Relaxed structures from a DFT study of Rh on Ru's site at the basal ⟨a⟩ edge dislocation in Ru (P63/mmc)

They can include metastable forms and reference structures, such as a clean host or a free molecule. Learned potentials proposed many of the starting structures, and made any amorphous part.

The defect in the perfect supercell (RhRu255), relaxed in PBEsol with the first 18 atoms held:
256
Lattice="21.528 0 0 10.764 16.9908 0 0 0 9.3219" pbc="T T T"
Ru 9.419 6.372 0.775
Ru 12.11 6.372 0.775
Ru 20.183 10.619 0.775
Ru 22.874 10.619 0.775
Ru 10.764 0 1.555
Ru 10.764 4.248 1.555
Ru 21.528 12.743 1.555
Ru 10.764 2.124 3.106
Ru 21.528 14.867 3.106
Ru 9.419 6.372 5.436
Ru 12.11 6.372 5.436
Ru 20.183 10.619 5.436
Ru 22.874 10.619 5.436
Ru 10.764 0 6.216
Ru 10.764 4.248 6.216
Ru 21.528 12.743 6.216
Ru 10.764 2.124 7.767
Ru 21.528 14.867 7.767
Ru 4.037 2.126 0.77
Ru 6.727 2.123 0.773
Ru 9.419 2.124 0.773
Ru 12.109 2.124 0.774
Ru 14.801 2.123 0.774
Ru 17.492 2.124 0.771
Ru 20.181 2.135 0.768
Ru 22.876 2.134 0.768
Ru 4.037 6.372 0.772
Ru 6.728 6.371 0.773
Ru 14.801 6.371 0.773
Ru 17.492 6.371 0.772
Ru 20.182 6.372 0.772
Ru 22.874 6.373 0.772
Ru 6.728 10.619 0.773
Ru 9.419 10.618 0.772
Ru 12.111 10.618 0.772
Ru 14.801 10.619 0.773
Ru 17.492 10.619 0.773
Ru 25.565 10.619 0.773
Ru 9.417 14.855 0.769
Ru 12.113 14.856 0.769
Ru 14.802 14.866 0.77
Ru 17.491 14.868 0.773
Ru 20.183 14.867 0.773
Ru 22.873 14.867 0.774
Ru 25.565 14.867 0.774
Ru 28.256 14.865 0.771
Ru 2.698 0.001 1.547
Ru 18.834 -0.001 1.548
Ru 2.693 4.247 1.55
Rh 0.001 -0.001 1.55
Ru 5.377 0 1.552
Ru 8.075 0 1.553
Ru 13.454 0 1.554
Ru 16.153 -0.001 1.552
Ru 5.383 4.248 1.552
Ru 8.074 4.248 1.554
Ru 13.455 4.247 1.554
Ru 16.148 4.247 1.553
Ru 18.837 4.248 1.551
Ru 21.529 4.25 1.551
Ru 5.383 8.495 1.553
Ru 8.074 8.494 1.553
Ru 10.765 8.496 1.554
Ru 13.456 8.494 1.553
Ru 16.147 8.495 1.553
Ru 18.838 8.496 1.553
Ru 21.529 8.495 1.554
Ru 24.22 8.496 1.553
Ru 8.074 12.742 1.551
Ru 10.766 12.739 1.552
Ru 13.457 12.742 1.551
Ru 16.147 12.743 1.553
Ru 18.838 12.743 1.554
Ru 24.22 12.743 1.554
Ru 26.912 12.743 1.553
Ru 2.691 2.123 3.1
Ru 5.383 2.124 3.102
Ru 8.073 2.124 3.103
Ru 13.455 2.123 3.104
Ru 16.146 2.124 3.102
Ru 18.838 2.122 3.101
Ru 21.528 2.135 3.103
Ru 5.382 6.371 3.103
Ru 8.073 6.372 3.104
Ru 10.764 6.37 3.105
Ru 13.456 6.371 3.104
Ru 16.147 6.371 3.103
Ru 18.837 6.37 3.103
Ru 21.528 6.372 3.103
Ru 24.219 6.37 3.102
Ru 8.073 10.62 3.103
Ru 10.765 10.618 3.103
Ru 13.456 10.62 3.103
Ru 16.146 10.619 3.103
Ru 18.837 10.619 3.104
Ru 21.529 10.62 3.105
Ru 24.219 10.619 3.104
Ru 26.911 10.619 3.103
Ru 10.764 14.855 3.103
Ru 13.455 14.868 3.101
Ru 16.147 14.866 3.102
Ru 18.837 14.867 3.103
Ru 24.219 14.867 3.104
Ru 26.91 14.866 3.103
Ru 29.602 14.867 3.102
Ru 1.347 0 3.886
Ru 4.039 0 3.88
Ru 6.728 0 3.882
Ru 9.419 0 3.885
Ru 12.111 0 3.885
Ru 14.802 0 3.883
Ru 17.491 -0.001 3.881
Ru 20.184 -0.001 3.887
Ru 4.037 4.247 3.882
Ru 6.729 4.247 3.884
Ru 9.419 4.248 3.885
Ru 12.111 4.248 3.885
Ru 14.801 4.247 3.884
Ru 17.493 4.247 3.882
Ru 20.184 4.247 3.883
Ru 22.874 4.248 3.882
Ru 6.729 8.495 3.884
Ru 9.42 8.494 3.884
Ru 12.111 8.494 3.884
Ru 14.802 8.495 3.884
Ru 17.493 8.495 3.884
Ru 20.184 8.496 3.884
Ru 22.874 8.496 3.884
Ru 25.566 8.495 3.884
Ru 9.42 12.742 3.883
Ru 12.111 12.742 3.883
Ru 14.802 12.744 3.882
Ru 17.493 12.743 3.884
Ru 20.183 12.743 3.885
Ru 22.875 12.743 3.885
Ru 25.565 12.743 3.884
Ru 28.257 12.743 3.882
Ru 1.346 2.125 5.431
Ru 4.036 2.123 5.432
Ru 6.727 2.124 5.433
Ru 9.419 2.124 5.435
Ru 12.11 2.124 5.435
Ru 14.801 2.123 5.433
Ru 17.493 2.123 5.432
Ru 20.183 2.125 5.432
Ru 4.037 6.371 5.433
Ru 6.728 6.371 5.434
Ru 14.801 6.371 5.434
Ru 17.492 6.371 5.433
Ru 20.183 6.371 5.433
Ru 22.874 6.372 5.433
Ru 6.728 10.619 5.433
Ru 9.419 10.619 5.433
Ru 12.11 10.619 5.433
Ru 14.801 10.619 5.433
Ru 17.492 10.619 5.434
Ru 25.565 10.619 5.434
Ru 9.419 14.865 5.432
Ru 12.11 14.865 5.431
Ru 14.8 14.867 5.432
Ru 17.491 14.867 5.433
Ru 20.182 14.867 5.435
Ru 22.873 14.867 5.435
Ru 25.565 14.867 5.434
Ru 28.256 14.867 5.433
Ru 0.001 0 6.21
Ru 2.687 0 6.211
Ru 5.382 0 6.213
Ru 8.073 0 6.214
Ru 13.456 0 6.215
Ru 16.148 0 6.213
Ru 18.843 -0.001 6.212
Ru 2.692 4.248 6.212
Ru 5.383 4.247 6.213
Ru 8.074 4.247 6.214
Ru 13.456 4.247 6.215
Ru 16.147 4.247 6.213
Ru 18.838 4.247 6.212
Ru 21.529 4.247 6.213
Ru 5.383 8.495 6.214
Ru 8.074 8.495 6.214
Ru 10.765 8.495 6.215
Ru 13.457 8.495 6.214
Ru 16.147 8.495 6.214
Ru 18.838 8.495 6.214
Ru 21.529 8.495 6.215
Ru 24.22 8.495 6.214
Ru 8.075 12.742 6.213
Ru 10.765 12.744 6.213
Ru 13.456 12.743 6.213
Ru 16.147 12.743 6.213
Ru 18.838 12.743 6.215
Ru 24.22 12.743 6.215
Ru 26.911 12.743 6.214
Ru 2.692 2.124 7.761
Ru 5.383 2.124 7.762
Ru 8.073 2.124 7.765
Ru 13.455 2.123 7.765
Ru 16.145 2.123 7.763
Ru 18.837 2.124 7.761
Ru 21.528 2.123 7.762
Ru 5.382 6.372 7.764
Ru 8.073 6.372 7.765
Ru 10.764 6.372 7.766
Ru 13.456 6.371 7.765
Ru 16.146 6.371 7.764
Ru 18.837 6.372 7.764
Ru 21.528 6.37 7.763
Ru 24.219 6.371 7.763
Ru 8.074 10.619 7.764
Ru 10.765 10.62 7.764
Ru 13.456 10.619 7.764
Ru 16.147 10.619 7.764
Ru 18.837 10.619 7.765
Ru 21.528 10.619 7.766
Ru 24.22 10.619 7.765
Ru 26.91 10.619 7.764
Ru 10.765 14.867 7.763
Ru 13.457 14.866 7.761
Ru 16.148 14.867 7.762
Ru 18.837 14.867 7.765
Ru 24.219 14.867 7.765
Ru 26.909 14.867 7.763
Ru 29.601 14.866 7.761
Ru 1.352 0 8.538
Ru 4.039 0 8.543
Ru 6.728 0 8.544
Ru 9.418 0 8.546
Ru 12.111 0 8.546
Ru 14.802 -0.001 8.544
Ru 17.492 -0.001 8.544
Ru 20.18 -0.001 8.538
Ru 4.038 4.247 8.543
Ru 6.729 4.248 8.544
Ru 9.419 4.248 8.546
Ru 12.111 4.248 8.546
Ru 14.802 4.247 8.545
Ru 17.492 4.247 8.544
Ru 20.182 4.248 8.543
Ru 22.876 4.248 8.543
Ru 6.728 8.495 8.545
Ru 9.42 8.494 8.545
Ru 12.111 8.494 8.545
Ru 14.802 8.495 8.545
Ru 17.493 8.495 8.545
Ru 20.184 8.496 8.545
Ru 22.875 8.496 8.545
Ru 25.566 8.495 8.545
Ru 9.419 12.742 8.543
Ru 12.113 12.742 8.543
Ru 14.803 12.743 8.544
Ru 17.493 12.743 8.545
Ru 20.183 12.743 8.546
Ru 22.875 12.743 8.546
Ru 25.565 12.743 8.545
Ru 28.256 12.743 8.544
